Relaxed structures: Cmc21 Mg2PN3(100) on P42/mnm NiF2(101)

1 cell of Mg2PN3(100) on 1 of NiF2(101), with [001] along [010]; the film is strained by −1.5% and −1.7% in the plane and +1.2% along its normal. The learned potential PET-MAD placed the film on the substrate, for up to three pairs of terminations. DFT then relaxed up to 6 Å on each side of the interface, with the rest of the substrate held and the rest of the film rigid, and the same atoms of each slab alone.

The slab of P42/mnm NiF2(101) alone (32 F and 16 Ni atoms), relaxed in r2SCAN+rVV10:
48
Lattice="4.6184 0 0 0 5.5389 0 0 0 33.6" pbc="T T F"
F 0.937 2.299 7.183
F 1.37 5.069 7.185
Ni 0.133 0.77 7.963
Ni 2.176 3.539 7.96
F 3.222 1.9 8.621
F 3.707 4.668 8.621
F 0.916 0.633 9.746
F 1.393 3.404 9.744
Ni 2.333 1.803 10.446
Ni 4.594 4.572 10.446
F 3.218 0.203 11.211
F 3.709 2.971 11.212
F 1.398 1.735 12.209
F 0.911 4.505 12.209
Ni 2.309 0.132 12.981
Ni 0 2.901 12.981
F 3.707 1.298 13.752
F 3.22 4.067 13.752
F 1.398 0.047 14.758
F 0.911 2.817 14.758
Ni 0 1.213 15.53
Ni 2.309 3.983 15.53
F 3.22 2.379 16.302
F 3.707 5.149 16.302
F 0.911 1.129 17.308
F 1.398 3.898 17.308
Ni 2.309 2.295 18.08
Ni 0 5.064 18.08
F 3.22 0.691 18.852
F 3.707 3.461 18.852
F 1.398 2.21 19.858
F 0.911 4.98 19.858
Ni 2.309 0.607 20.629
Ni 0 3.376 20.629
F 3.726 1.761 21.392
F 3.204 4.532 21.392
F 1.411 0.542 22.41
F 0.899 3.311 22.41
Ni 0.021 1.7 23.178
Ni 2.289 4.47 23.177
F 3.721 0.082 23.882
F 3.208 2.852 23.881
F 0.911 1.602 24.995
F 1.401 4.372 24.994
Ni 2.415 2.747 25.678
Ni 4.515 5.516 25.678
F 3.222 1.188 26.434
F 3.709 3.956 26.436

The strained slab of Cmc21 Mg2PN3(100) alone (16 Mg, 24 N and 8 P atoms), relaxed in r2SCAN+rVV10:
48
Lattice="4.6184 0 0 0 5.5389 0 0 0 32" pbc="T T F"
Mg 0.168 3.443 7.113
Mg 2.477 5.294 7.113
N 2.263 3.28 7.222
N 4.572 5.457 7.222
P 0.264 0.683 8.615
N 1.919 0.977 8.643
N 4.228 2.221 8.643
P 2.573 2.514 8.615
N 2.239 3.278 10.008
N 4.549 5.459 10.008
Mg 0.125 3.427 10.258
Mg 2.434 5.31 10.257
Mg 0.126 0.659 11.935
Mg 2.435 2.539 11.934
N 2.24 0.519 12.174
N 4.547 2.679 12.175
P 0.258 3.461 13.548
N 1.911 3.743 13.548
P 2.566 5.276 13.549
N 4.22 4.994 13.55
N 2.237 0.522 14.921
N 4.548 2.676 14.92
Mg 0.133 0.654 15.16
Mg 2.442 2.544 15.158
Mg 0.133 3.422 16.841
Mg 2.442 5.314 16.844
N 2.24 3.289 17.08
N 4.547 5.448 17.081
P 0.258 0.692 18.454
N 1.911 0.974 18.454
N 4.22 2.224 18.456
P 2.566 2.507 18.455
N 2.237 3.291 19.827
N 4.548 5.446 19.826
Mg 0.133 3.424 20.066
Mg 2.442 5.313 20.064
Mg 0.13 0.654 21.741
Mg 2.439 2.543 21.744
N 2.242 0.513 21.983
N 4.55 2.685 21.984
P 0.264 3.448 23.379
N 1.919 3.752 23.353
N 4.229 4.987 23.354
P 2.574 5.291 23.38
N 2.264 0.519 24.767
N 4.574 2.683 24.767
Mg 0.169 0.675 24.886
Mg 2.478 2.528 24.886
